Relaxed structures from a DFT study of these cases:
- a 2-atom W cluster on α-cristobalite SiO2(101) with 4.9 Si-CH3 per nm²
- a single W adatom on α-cristobalite SiO2(101) with 4.9 Si-CH3 per nm²
- a 3-atom W cluster on α-cristobalite SiO2(101) with 4.9 Si-CH3 per nm²
- a 4-atom W cluster on α-cristobalite SiO2(101) with 4.9 Si-CH3 per nm²
- a 5-atom W cluster on α-cristobalite SiO2(101) with 4.9 Si-CH3 per nm²
- a 6-atom W cluster on α-cristobalite SiO2(101) with 4.9 Si-CH3 per nm²

They can include metastable forms and reference structures, such as a clean host or a free molecule. Learned potentials proposed many of the starting structures, and made any amorphous part.

A slab (C8H32O56Si32W3), relaxed in r2SCAN+rVV10 with the first 40 atoms held:
131
Lattice="12.8567 0 0 -2.0524 12.6918 0 0 0 27.8" pbc="T T F"
H 7.08 2.814 2
H 3.353 5.987 2
H -0.375 9.16 2
H 8.755 12.333 2
H 1.73 0.184 2.474
H 10.859 3.357 2.474
H 7.132 6.53 2.474
H 3.405 9.703 2.474
O 5.86 1.102 3.332
O 2.133 4.275 3.332
O 11.262 7.448 3.332
O 7.535 10.621 3.332
Si 6.589 2.542 3.355
Si 2.862 5.715 3.355
Si -0.866 8.888 3.355
Si 8.264 12.061 3.355
Si 2.254 0.294 3.843
O 9.266 0.518 3.774
Si 11.383 3.467 3.843
O 5.539 3.691 3.774
Si 7.656 6.64 3.843
O 1.812 6.864 3.774
Si 3.929 9.813 3.843
O 10.942 10.037 3.774
O 0 2.816 3.898
O 9.129 5.989 3.898
O 5.402 9.162 3.898
O 1.675 12.335 3.898
Si 5.232 0.017 4.345
O 2.383 1.84 4.29
Si 1.505 3.19 4.345
O 11.512 5.013 4.29
Si 10.634 6.363 4.345
O 7.785 8.186 4.29
Si 6.907 9.536 4.345
O 4.058 11.359 4.29
O 7.806 2.577 4.414
O 4.078 5.75 4.414
O 0.351 8.923 4.414
O 9.48 12.096 4.414
Si 9.102 1.721 4.838
Si 5.375 4.893 4.843
Si 1.649 8.064 4.841
Si 10.778 11.24 4.843
O 10.409 2.671 4.865
O 6.681 5.845 4.864
O 2.952 9.018 4.864
O -0.774 12.192 4.869
O 5.269 0.629 5.842
O 1.549 3.837 5.83
O 10.698 6.954 5.844
O 6.956 10.155 5.84
O 8.882 1.119 6.313
O 5.158 4.303 6.325
O 1.429 7.457 6.315
O 10.577 10.669 6.348
Si 4.721 0.378 7.34
O 0.265 2.139 7.309
Si 1.018 3.575 7.33
Si 6.407 9.915 7.34
Si 10.168 6.778 7.354
O 5.653 8.492 7.382
O 1.883 11.659 7.368
O 9.32 5.413 7.486
O 3.705 1.564 7.743
O 9.243 8.064 7.668
O 5.398 11.106 7.741
O 10.986 0.642 7.823
Si 9.516 1.326 7.779
O 7.268 3.789 7.825
Si 5.804 4.468 7.795
O -0.025 4.719 7.785
O 3.557 6.955 7.805
Si 2.092 7.628 7.778
Si -1.641 10.84 7.813
O -0.202 10.145 7.919
O 9.702 2.891 8.148
O 5.97 6.023 8.218
O 2.233 9.188 8.174
Si 12.469 1.066 8.317
O -1.526 12.396 8.28
O 5.927 0.405 8.419
O 2.22 3.586 8.409
Si 8.743 4.189 8.381
O 11.385 6.791 8.417
Si 5.036 7.348 8.356
O 7.611 9.945 8.424
Si 1.327 10.52 8.384
O 8.539 0.607 8.836
O 4.831 3.725 8.846
O 1.141 6.881 8.842
Si 3.539 2.74 8.856
Si -0.17 5.927 8.872
Si 8.925 9.107 8.867
O 10.176 10.211 8.931
Si 5.216 12.283 8.851
C 12.409 1.747 10.035
H 11.686 2.568 9.976
C 4.945 7.9 10.112
C 1.374 11.054 10.139
C 8.658 4.58 10.181
H 4.119 8.604 10.235
H 0.505 2.153 10.37
H 7.764 5.164 10.404
H 8.026 7.429 10.367
H 2.289 11.598 10.376
H 0.521 11.693 10.386
H 9.519 5.145 10.538
C 8.761 8.231 10.464
H 5.857 8.393 10.453
H 2.563 1.334 10.649
C 3.358 2.078 10.561
C -0.351 5.337 10.604
C 5.093 11.614 10.558
H 11.656 4.672 10.749
H 9.721 7.787 10.736
H 4.332 10.843 10.664
W 10.23 11.748 10.726
H 8.599 3.651 10.755
H 4.755 7.047 10.767
H 1.304 10.188 10.802
H 6.062 11.173 10.825
H 11.975 1.143 10.885
H 4.29 1.6 10.87
H 0.55 4.805 10.915
H 3.15 2.883 11.269
H -0.476 6.195 11.269
H 8.468 8.905 11.274
H 4.883 12.409 11.277
W 8.553 11.675 12.354
W 10.73 11.195 12.813

A slab (C8H32O56Si32W3), relaxed in r2SCAN+rVV10 with the first 40 atoms held:
131
Lattice="12.8567 0 0 -2.0524 12.6918 0 0 0 27.8" pbc="T T F"
H 7.08 2.814 2
H 3.353 5.987 2
H -0.375 9.16 2
H 8.755 12.333 2
H 1.73 0.184 2.474
H 10.859 3.357 2.474
H 7.132 6.53 2.474
H 3.405 9.703 2.474
O 5.86 1.102 3.332
O 2.133 4.275 3.332
O 11.262 7.448 3.332
O 7.535 10.621 3.332
Si 6.589 2.542 3.355
Si 2.862 5.715 3.355
Si -0.866 8.888 3.355
Si 8.264 12.061 3.355
Si 2.254 0.294 3.843
O 9.266 0.518 3.774
Si 11.383 3.467 3.843
O 5.539 3.691 3.774
Si 7.656 6.64 3.843
O 1.812 6.864 3.774
Si 3.929 9.813 3.843
O 10.942 10.037 3.774
O 0 2.816 3.898
O 9.129 5.989 3.898
O 5.402 9.162 3.898
O 1.675 12.335 3.898
Si 5.232 0.017 4.345
O 2.383 1.84 4.29
Si 1.505 3.19 4.345
O 11.512 5.013 4.29
Si 10.634 6.363 4.345
O 7.785 8.186 4.29
Si 6.907 9.536 4.345
O 4.058 11.359 4.29
O 7.806 2.577 4.414
O 4.078 5.75 4.414
O 0.351 8.923 4.414
O 9.48 12.096 4.414
Si 9.105 1.718 4.848
Si 5.376 4.894 4.835
Si 1.649 8.066 4.846
Si 10.78 11.245 4.837
O 10.407 2.674 4.864
O 6.68 5.848 4.865
O 2.954 9.019 4.865
O -0.769 12.19 4.867
O 5.253 0.637 5.845
O 1.533 3.782 5.85
O 10.681 6.982 5.84
O 6.933 10.152 5.84
O 8.928 1.101 6.326
O 5.162 4.28 6.305
O 1.436 7.484 6.333
O 10.571 10.665 6.327
O 9.468 5.155 7.279
Si 10.154 6.609 7.317
O 5.625 8.4 7.296
Si 6.371 9.828 7.316
O 1.991 11.562 7.338
Si 4.754 0.326 7.35
O 0.349 2.004 7.388
Si 1.034 3.468 7.356
Si 9.573 1.214 7.807
O 7.306 3.742 7.761
Si 5.841 4.415 7.759
O -0.029 4.603 7.799
O 3.53 6.897 7.839
Si 2.067 7.578 7.816
O 9.031 7.691 7.766
O -0.16 10.085 7.807
Si -1.636 10.73 7.796
O 5.348 10.973 7.794
O 11.046 0.557 7.857
O 3.694 1.435 7.86
O 5.972 5.967 8.205
O 9.696 2.756 8.27
Si 8.793 4.099 8.314
Si 5.031 7.288 8.323
O 2.216 9.12 8.309
Si 1.327 10.477 8.342
O 5.981 0.363 8.403
O 2.274 3.55 8.394
O 11.346 6.671 8.406
O 7.597 9.809 8.381
O -1.507 12.248 8.367
Si 12.506 0.979 8.453
O 10.23 9.85 8.742
O 8.602 0.427 8.823
O 4.9 3.637 8.801
O 1.094 6.798 8.832
Si 8.886 8.929 8.786
Si 3.576 2.707 8.88
Si -0.198 5.815 8.871
Si 5.225 12.191 8.868
C 8.687 4.746 10.037
H 1.176 12.282 10.017
H 7.851 5.443 10.118
C 4.995 7.892 10.066
C 1.207 11.18 10.062
C -0.203 1.417 10.203
H 4.148 8.567 10.202
H 0.292 2.376 10.389
H 9.595 5.26 10.357
H 5.898 8.434 10.35
H 0.293 10.728 10.549
C -0.392 5.205 10.593
C 8.734 8.388 10.556
C 5.041 11.59 10.596
H 11.694 1.428 10.723
C 3.471 2.249 10.653
H 8.505 3.924 10.733
H 11.724 4.408 10.663
H 8.024 7.564 10.65
H 4.258 10.838 10.693
H 2.046 10.947 10.717
H 4.868 7.055 10.756
W -1.011 12.399 10.822
H 4.348 1.666 10.945
H 0.559 4.802 10.949
H 5.979 11.147 10.937
H 2.583 1.696 10.979
H 9.683 8.009 10.967
H 3.486 3.17 11.242
H 8.347 9.161 11.246
W 10.343 10.494 11.226
H -0.681 6.014 11.267
H 4.805 12.418 11.268
H 1.736 0.349 12.322
W -1.611 11.586 12.917

A slab (C8H32O56Si32W3), relaxed in PBEsol with the first 40 atoms held:
131
Lattice="12.8567 0 0 -2.0524 12.6918 0 0 0 27.8" pbc="T T F"
H 7.08 2.814 2
H 3.353 5.987 2
H -0.375 9.16 2
H 8.755 12.333 2
H 1.73 0.184 2.474
H 10.859 3.357 2.474
H 7.132 6.53 2.474
H 3.405 9.703 2.474
O 5.86 1.102 3.332
O 2.133 4.275 3.332
O 11.262 7.448 3.332
O 7.535 10.621 3.332
Si 6.589 2.542 3.355
Si 2.862 5.715 3.355
Si -0.866 8.888 3.355
Si 8.264 12.061 3.355
Si 2.254 0.294 3.843
O 9.266 0.518 3.774
Si 11.383 3.467 3.843
O 5.539 3.691 3.774
Si 7.656 6.64 3.843
O 1.812 6.864 3.774
Si 3.929 9.813 3.843
O 10.942 10.037 3.774
O 0 2.816 3.898
O 9.129 5.989 3.898
O 5.402 9.162 3.898
O 1.675 12.335 3.898
Si 5.232 0.017 4.345
O 2.383 1.84 4.29
Si 1.505 3.19 4.345
O 11.512 5.013 4.29
Si 10.634 6.363 4.345
O 7.785 8.186 4.29
Si 6.907 9.536 4.345
O 4.058 11.359 4.29
O 7.806 2.577 4.414
O 4.078 5.75 4.414
O 0.351 8.923 4.414
O 9.48 12.096 4.414
Si 10.781 11.241 4.85
Si 9.107 1.719 4.856
O 10.415 2.675 4.881
Si 5.378 4.891 4.854
O 6.686 5.848 4.882
Si 1.652 8.065 4.854
O 2.959 9.022 4.882
O -0.765 12.193 4.882
O 5.276 0.625 5.855
O 1.539 3.796 5.856
O 10.666 6.972 5.856
O 6.946 10.14 5.857
O 8.902 1.124 6.348
O 5.164 4.292 6.342
O 1.442 7.472 6.345
O 10.565 10.647 6.338
Si 4.749 0.353 7.363
O 0.261 2.091 7.4
Si 1.014 3.523 7.368
O 9.403 5.246 7.387
Si 10.149 6.681 7.366
O 5.656 8.427 7.385
Si 6.409 9.858 7.361
O 1.945 11.608 7.389
Si 9.551 1.26 7.83
O 3.699 1.506 7.795
Si 5.82 4.43 7.82
O -0.023 4.688 7.807
Si 2.09 7.6 7.826
O 9.092 7.83 7.816
O -0.179 10.089 7.845
Si -1.642 10.794 7.815
O 5.37 11.023 7.796
O 11.014 0.566 7.871
O 7.284 3.736 7.851
O 3.554 6.91 7.864
O 9.707 2.807 8.298
O 5.983 5.979 8.277
O 2.256 9.157 8.28
O -1.463 12.338 8.279
O 5.956 0.387 8.45
Si 12.5 0.977 8.416
O 2.234 3.566 8.442
Si 8.768 4.14 8.4
O 11.36 6.736 8.445
Si 5.043 7.309 8.399
Si 1.311 10.477 8.361
O 7.615 9.889 8.453
O 8.578 0.499 8.878
Si 3.545 2.706 8.893
O 4.855 3.673 8.879
Si -0.183 5.882 8.911
O 1.122 6.858 8.882
Si 8.947 9.052 8.881
O 10.241 10.032 8.855
Si 5.222 12.22 8.895
C 8.674 4.733 10.146
C 1.207 11.049 10.133
C 12.44 1.538 10.171
H 7.868 5.478 10.234
C 4.986 7.875 10.156
H 0.361 11.768 10.165
H 11.551 2.165 10.337
H 4.2 8.636 10.282
H 0.467 2.133 10.445
H 9.612 5.197 10.485
H 5.94 8.312 10.485
H 2.135 11.519 10.49
C 3.37 2.076 10.619
C -0.358 5.29 10.645
C 8.828 8.506 10.649
C 5.039 11.603 10.624
H 2.517 1.389 10.733
H 1.006 10.101 10.726
H 4.233 10.862 10.726
H 8.439 3.895 10.821
H 11.673 4.576 10.774
H 4.745 7.028 10.817
H 8.123 7.686 10.85
H 12.39 0.671 10.853
H 4.289 1.544 10.912
H 5.976 11.124 10.948
H 0.572 4.794 10.964
H 9.837 8.161 10.976
H 3.228 2.912 11.323
H -0.525 6.155 11.314
H 8.52 9.378 11.259
H 4.836 12.439 11.312
W -0.077 10.933 12.373
W 10.875 9.794 12.58
W -0.061 8.866 13.393

A slab (C8H32O56Si32W3), relaxed in rev-vdW-DF2 with the first 40 atoms held:
131
Lattice="12.8567 0 0 -2.0524 12.6918 0 0 0 27.8" pbc="T T F"
H 7.08 2.814 2
H 3.353 5.987 2
H -0.375 9.16 2
H 8.755 12.333 2
H 1.73 0.184 2.474
H 10.859 3.357 2.474
H 7.132 6.53 2.474
H 3.405 9.703 2.474
O 5.86 1.102 3.332
O 2.133 4.275 3.332
O 11.262 7.448 3.332
O 7.535 10.621 3.332
Si 6.589 2.542 3.355
Si 2.862 5.715 3.355
Si -0.866 8.888 3.355
Si 8.264 12.061 3.355
Si 2.254 0.294 3.843
O 9.266 0.518 3.774
Si 11.383 3.467 3.843
O 5.539 3.691 3.774
Si 7.656 6.64 3.843
O 1.812 6.864 3.774
Si 3.929 9.813 3.843
O 10.942 10.037 3.774
O 0 2.816 3.898
O 9.129 5.989 3.898
O 5.402 9.162 3.898
O 1.675 12.335 3.898
Si 5.232 0.017 4.345
O 2.383 1.84 4.29
Si 1.505 3.19 4.345
O 11.512 5.013 4.29
Si 10.634 6.363 4.345
O 7.785 8.186 4.29
Si 6.907 9.536 4.345
O 4.058 11.359 4.29
O 7.806 2.577 4.414
O 4.078 5.75 4.414
O 0.351 8.923 4.414
O 9.48 12.096 4.414
Si 9.105 1.716 4.861
O 10.416 2.673 4.892
Si 5.377 4.889 4.861
O 6.688 5.847 4.892
Si 1.649 8.061 4.859
O 2.96 9.021 4.892
Si 10.778 11.236 4.859
O -0.765 12.191 4.892
O 5.287 0.65 5.849
O 1.542 3.804 5.858
O 10.675 6.983 5.855
O 6.946 10.152 5.856
O 8.887 1.101 6.346
O 5.152 4.275 6.345
O 1.424 7.449 6.343
O 10.553 10.629 6.345
Si 4.736 0.36 7.347
O 1.938 11.605 7.327
O 0.256 2.091 7.399
Si 1.003 3.531 7.367
O 9.398 5.255 7.386
Si 10.139 6.699 7.363
O 5.665 8.427 7.387
Si 6.408 9.869 7.362
Si 9.552 1.242 7.823
O 3.673 1.506 7.786
O 7.29 3.709 7.834
Si 5.826 4.412 7.818
O -0.042 4.698 7.796
O 3.559 6.882 7.837
Si 2.096 7.583 7.816
O 9.078 7.854 7.791
O -0.175 10.061 7.831
Si -1.642 10.771 7.821
O 5.349 11.027 7.789
O 11.014 0.534 7.855
O 2.278 9.151 8.242
O 9.73 2.798 8.268
O 6.001 5.968 8.266
Si 1.325 10.471 8.315
O -1.448 12.323 8.272
Si 12.501 0.957 8.403
Si 8.777 4.124 8.385
Si 5.047 7.294 8.387
O 5.928 0.384 8.458
O 2.22 3.577 8.454
O 11.348 6.758 8.455
O 7.616 9.92 8.456
O 8.566 0.504 8.884
Si 3.533 2.706 8.894
O 4.857 3.662 8.884
Si -0.194 5.891 8.911
O 1.122 6.86 8.888
Si 8.934 9.053 8.896
O 10.249 10.018 8.88
Si 5.205 12.222 8.897
C 8.666 4.684 10.149
C 1.249 11.073 10.083
C 12.409 1.509 10.17
C 4.945 7.846 10.154
H 0.39 11.762 10.158
H 11.543 2.173 10.311
H 7.832 5.392 10.263
H 4.122 8.565 10.278
H 2.177 11.568 10.398
H 0.45 2.055 10.489
H 9.582 5.177 10.5
H 5.87 8.322 10.506
C 3.367 2.06 10.622
C -0.361 5.27 10.643
C 8.767 8.433 10.634
C 5.035 11.591 10.63
H 2.534 1.351 10.728
H 8.013 7.643 10.746
H 1.101 10.121 10.672
H 4.244 10.837 10.735
H 12.288 0.636 10.832
H 8.468 3.82 10.802
H 11.678 4.546 10.76
H 4.734 6.981 10.801
H 4.299 1.55 10.912
H 5.982 11.13 10.947
H 0.575 4.782 10.952
H 9.739 8.033 10.971
H 3.203 2.887 11.329
H -0.538 6.119 11.325
H 8.491 9.271 11.296
H 4.82 12.42 11.321
W 0.299 10.839 12.558
W 11.209 9.85 12.972
W 0.366 8.719 13.385

A slab (C8H32O56Si32W3), relaxed in PBEsol with the first 40 atoms held:
131
Lattice="12.8567 0 0 -2.0524 12.6918 0 0 0 27.8" pbc="T T F"
H 7.08 2.814 2
H 3.353 5.987 2
H -0.375 9.16 2
H 8.755 12.333 2
H 1.73 0.184 2.474
H 10.859 3.357 2.474
H 7.132 6.53 2.474
H 3.405 9.703 2.474
O 5.86 1.102 3.332
O 2.133 4.275 3.332
O 11.262 7.448 3.332
O 7.535 10.621 3.332
Si 6.589 2.542 3.355
Si 2.862 5.715 3.355
Si -0.866 8.888 3.355
Si 8.264 12.061 3.355
Si 2.254 0.294 3.843
O 9.266 0.518 3.774
Si 11.383 3.467 3.843
O 5.539 3.691 3.774
Si 7.656 6.64 3.843
O 1.812 6.864 3.774
Si 3.929 9.813 3.843
O 10.942 10.037 3.774
O 0 2.816 3.898
O 9.129 5.989 3.898
O 5.402 9.162 3.898
O 1.675 12.335 3.898
Si 5.232 0.017 4.345
O 2.383 1.84 4.29
Si 1.505 3.19 4.345
O 11.512 5.013 4.29
Si 10.634 6.363 4.345
O 7.785 8.186 4.29
Si 6.907 9.536 4.345
O 4.058 11.359 4.29
O 7.806 2.577 4.414
O 4.078 5.75 4.414
O 0.351 8.923 4.414
O 9.48 12.096 4.414
Si 9.106 1.721 4.853
O 10.416 2.674 4.881
Si 5.378 4.893 4.856
O 6.688 5.848 4.88
Si 1.651 8.063 4.854
O 2.959 9.02 4.881
Si 10.78 11.238 4.852
O -0.769 12.192 4.886
O 1.559 3.817 5.847
O 5.263 0.622 5.853
O 10.691 6.953 5.856
O 6.953 10.149 5.853
O 8.895 1.137 6.345
O 5.161 4.313 6.349
O 1.429 7.466 6.341
O 10.571 10.649 6.357
Si 4.708 0.393 7.36
O 0.204 2.181 7.371
Si 1.009 3.592 7.353
Si 10.166 6.801 7.38
O 5.638 8.516 7.436
Si 6.41 9.934 7.367
O 1.85 11.68 7.412
O 9.292 5.449 7.527
O 3.695 1.597 7.747
O 9.266 8.112 7.698
Si 9.506 1.362 7.83
Si 5.797 4.49 7.832
O -0.01 4.78 7.761
Si 2.092 7.649 7.812
Si -1.631 10.85 7.818
O 5.408 11.143 7.756
O 10.972 0.658 7.911
O 7.261 3.797 7.882
O 3.553 6.955 7.851
O -0.204 10.124 7.947
O 9.71 2.929 8.204
O 2.255 9.213 8.208
O -1.486 12.422 8.227
O 5.978 6.046 8.263
Si 12.468 1.069 8.386
Si 8.734 4.223 8.444
Si 5.028 7.367 8.418
Si 1.318 10.529 8.436
O 5.907 0.424 8.453
O 2.194 3.595 8.462
O 11.38 6.815 8.456
O 7.617 9.973 8.459
O 8.51 0.658 8.888
Si 3.532 2.751 8.89
O 4.812 3.759 8.89
Si -0.167 5.945 8.897
O 1.135 6.924 8.899
Si 8.934 9.139 8.917
Si 5.204 12.303 8.89
O 10.189 10.266 8.983
C 12.566 1.586 10.17
H 0.561 2.292 10.238
C 8.657 4.631 10.242
C 4.935 7.896 10.183
C 1.344 11.029 10.205
H 4.139 8.646 10.305
H 7.808 5.303 10.444
H 2.221 11.648 10.448
H 11.653 2.109 10.48
H 7.994 7.568 10.544
H 5.875 8.339 10.544
C 8.81 8.306 10.541
H 0.43 11.59 10.487
C 3.37 2.079 10.598
H 9.571 5.124 10.604
C -0.354 5.286 10.607
C 5.058 11.636 10.597
W 10.265 11.867 10.642
H 2.589 1.309 10.697
H 11.69 4.548 10.683
H 4.272 10.873 10.695
H 8.506 3.708 10.825
H 4.689 7.034 10.822
H 9.757 7.786 10.758
H 1.356 10.134 10.848
H 4.326 1.621 10.897
H 0.581 4.799 10.926
H 6.028 11.181 10.882
H 0.097 0.925 11.096
H 3.153 2.887 11.314
H -0.562 6.106 11.311
H 8.645 9.06 11.339
H 4.852 12.447 11.313
W 8.587 11.768 12.211
W 10.794 11.364 12.762

A slab (C8H32O56Si32W3), relaxed in rev-vdW-DF2 with the first 40 atoms held:
131
Lattice="12.8567 0 0 -2.0524 12.6918 0 0 0 27.8" pbc="T T F"
H 7.08 2.814 2
H 3.353 5.987 2
H -0.375 9.16 2
H 8.755 12.333 2
H 1.73 0.184 2.474
H 10.859 3.357 2.474
H 7.132 6.53 2.474
H 3.405 9.703 2.474
O 5.86 1.102 3.332
O 2.133 4.275 3.332
O 11.262 7.448 3.332
O 7.535 10.621 3.332
Si 6.589 2.542 3.355
Si 2.862 5.715 3.355
Si -0.866 8.888 3.355
Si 8.264 12.061 3.355
Si 2.254 0.294 3.843
O 9.266 0.518 3.774
Si 11.383 3.467 3.843
O 5.539 3.691 3.774
Si 7.656 6.64 3.843
O 1.812 6.864 3.774
Si 3.929 9.813 3.843
O 10.942 10.037 3.774
O 0 2.816 3.898
O 9.129 5.989 3.898
O 5.402 9.162 3.898
O 1.675 12.335 3.898
Si 5.232 0.017 4.345
O 2.383 1.84 4.29
Si 1.505 3.19 4.345
O 11.512 5.013 4.29
Si 10.634 6.363 4.345
O 7.785 8.186 4.29
Si 6.907 9.536 4.345
O 4.058 11.359 4.29
O 7.806 2.577 4.414
O 4.078 5.75 4.414
O 0.351 8.923 4.414
O 9.48 12.096 4.414
Si 9.105 1.718 4.859
O 10.417 2.674 4.891
Si 5.376 4.89 4.861
O 6.689 5.846 4.89
Si 1.65 8.06 4.86
O 2.961 9.019 4.891
Si 10.778 11.235 4.861
O -0.767 12.191 4.895
O 1.554 3.839 5.843
O 5.265 0.638 5.852
O 10.698 6.96 5.856
O 6.954 10.161 5.852
O 8.89 1.109 6.345
O 5.148 4.289 6.348
O 1.417 7.448 6.342
O 10.559 10.643 6.367
O 0.222 2.154 7.335
Si 0.998 3.589 7.346
Si 4.7 0.388 7.355
Si 10.156 6.79 7.374
O 5.642 8.492 7.411
Si 6.395 9.928 7.361
O 1.859 11.657 7.383
O 9.309 5.414 7.514
O 9.218 8.081 7.681
Si 9.519 1.319 7.828
O 3.665 1.576 7.753
Si 5.807 4.457 7.825
O -0.047 4.752 7.781
O 3.559 6.918 7.832
Si 2.096 7.62 7.81
Si -1.637 10.826 7.832
O 5.369 11.121 7.752
O 10.989 0.611 7.899
O 7.271 3.754 7.854
O -0.204 10.092 7.939
O 9.733 2.891 8.198
O 5.999 6.018 8.249
O 2.268 9.188 8.207
O -1.472 12.396 8.26
Si 12.486 1.05 8.366
Si 8.745 4.182 8.427
Si 5.038 7.338 8.396
Si 1.324 10.508 8.414
O 5.896 0.428 8.458
O 2.187 3.602 8.459
O 11.367 6.825 8.461
O 7.596 9.974 8.466
O 8.52 0.618 8.89
Si 3.518 2.743 8.893
O 4.821 3.731 8.891
Si -0.186 5.939 8.908
O 1.137 6.895 8.9
Si 8.91 9.115 8.906
Si 5.188 12.288 8.893
O 10.18 10.223 8.986
C 12.549 1.666 10.128
H 0.486 2.431 10.187
C 8.638 4.571 10.235
C 4.932 7.865 10.169
C 1.339 11.037 10.182
H 4.115 8.59 10.297
H 11.598 2.126 10.421
H 7.763 5.203 10.442
H 7.999 7.448 10.442
H 0.442 11.627 10.434
H 2.222 11.639 10.432
C 8.758 8.24 10.515
H 5.857 8.328 10.536
C 3.347 2.077 10.609
H 9.527 5.088 10.62
C -0.379 5.306 10.634
C 5.036 11.606 10.6
H 2.565 1.31 10.702
H 11.678 4.56 10.725
H 4.257 10.838 10.682
H 8.516 3.632 10.798
H 4.709 6.992 10.802
H 9.722 7.777 10.774
H 1.32 10.155 10.841
W 10.236 11.777 10.788
H 4.299 1.623 10.92
H 6.002 11.158 10.893
H 0.047 1.008 11.003
H 0.561 4.844 10.973
H 3.118 2.889 11.316
H -0.605 6.141 11.315
H 8.491 8.94 11.323
H 4.813 12.408 11.319
W 8.613 11.71 12.396
W 10.85 11.203 12.868

A slab (C8H32O56Si32W4), relaxed in r2SCAN+rVV10 with the first 40 atoms held:
132
Lattice="12.8567 0 0 -2.0524 12.6918 0 0 0 27.8" pbc="T T F"
H 7.08 2.814 2
H 3.353 5.987 2
H -0.375 9.16 2
H 8.755 12.333 2
H 1.73 0.184 2.474
H 10.859 3.357 2.474
H 7.132 6.53 2.474
H 3.405 9.703 2.474
O 5.86 1.102 3.332
O 2.133 4.275 3.332
O 11.262 7.448 3.332
O 7.535 10.621 3.332
Si 6.589 2.542 3.355
Si 2.862 5.715 3.355
Si -0.866 8.888 3.355
Si 8.264 12.061 3.355
Si 2.254 0.294 3.843
O 9.266 0.518 3.774
Si 11.383 3.467 3.843
O 5.539 3.691 3.774
Si 7.656 6.64 3.843
O 1.812 6.864 3.774
Si 3.929 9.813 3.843
O 10.942 10.037 3.774
O 0 2.816 3.898
O 9.129 5.989 3.898
O 5.402 9.162 3.898
O 1.675 12.335 3.898
Si 5.232 0.017 4.345
O 2.383 1.84 4.29
Si 1.505 3.19 4.345
O 11.512 5.013 4.29
Si 10.634 6.363 4.345
O 7.785 8.186 4.29
Si 6.907 9.536 4.345
O 4.058 11.359 4.29
O 7.806 2.577 4.414
O 4.078 5.75 4.414
O 0.351 8.923 4.414
O 9.48 12.096 4.414
Si 5.375 4.893 4.837
Si 1.647 8.066 4.843
Si 10.777 11.238 4.838
Si 9.102 1.722 4.851
O 10.411 2.667 4.868
O 6.679 5.846 4.863
O 2.954 9.019 4.864
O -0.774 12.19 4.865
O 5.267 0.638 5.837
O 1.557 3.814 5.839
O 10.667 7.01 5.83
O 6.99 10.12 5.841
O 5.166 4.277 6.307
O 1.431 7.482 6.328
O 10.548 10.632 6.31
O 8.898 1.185 6.375
Si 4.76 0.408 7.349
O 0.259 2.106 7.316
Si 1.016 3.534 7.334
O 9.437 5.253 7.29
Si 10.146 6.709 7.329
Si 6.46 9.94 7.348
O 1.99 11.661 7.443
O 5.595 8.59 7.488
O 5.535 11.232 7.635
Si 9.545 1.343 7.839
O 3.741 1.582 7.768
O 7.275 3.81 7.829
Si 5.812 4.495 7.769
O -0.022 4.692 7.763
O 3.549 6.963 7.813
Si 2.08 7.63 7.798
O 9.094 7.836 7.815
O -0.149 10.143 7.75
Si -1.629 10.785 7.765
O 10.994 0.661 7.914
O 5.988 6.067 8.105
O 2.233 9.18 8.246
O -1.504 12.339 8.189
O 6.01 0.488 8.379
Si 12.534 1.004 8.359
O 9.634 2.863 8.391
O 2.212 3.561 8.425
Si 8.745 4.25 8.365
O 11.367 6.745 8.389
Si 5.026 7.351 8.369
O 7.678 9.947 8.408
Si 1.308 10.514 8.367
O 4.822 3.8 8.831
Si -0.185 5.892 8.849
O 1.118 6.861 8.84
O 10.301 9.999 8.82
Si 5.201 12.255 8.839
Si 3.565 2.771 8.867
Si 8.971 9.071 8.876
O 8.568 0.599 8.97
H 7.917 5.863 9.938
C 8.646 5.053 10.009
C -0.248 1.608 10.088
H 4.148 10.513 10.1
C 1.132 11.039 10.125
C 4.951 7.705 10.177
H 0.329 11.774 10.21
H 0.729 2.03 10.33
H 11.86 2.388 10.253
H 9.597 5.483 10.326
H 4.069 8.298 10.424
C 4.855 11.306 10.367
H 5.825 8.244 10.542
H 2.04 11.482 10.535
C 3.48 2.128 10.588
C -0.395 5.264 10.569
C 8.793 8.556 10.631
H 2.771 1.309 10.709
H 11.615 4.579 10.652
H 4.881 6.761 10.724
H 0.862 10.181 10.746
H 5.768 10.846 10.749
H 12.385 0.813 10.803
H 8.306 4.357 10.785
H 7.946 7.898 10.816
H 4.474 1.764 10.868
H 0.503 4.73 10.889
H 9.697 8.042 10.966
W 8.995 1.442 11.055
H 8.671 9.453 11.244
H 4.441 11.92 11.165
H 3.209 2.922 11.287
H -0.557 6.096 11.259
W 7.761 2.083 12.936
W 9.987 2.794 13.034
W 9.737 0.499 13.095
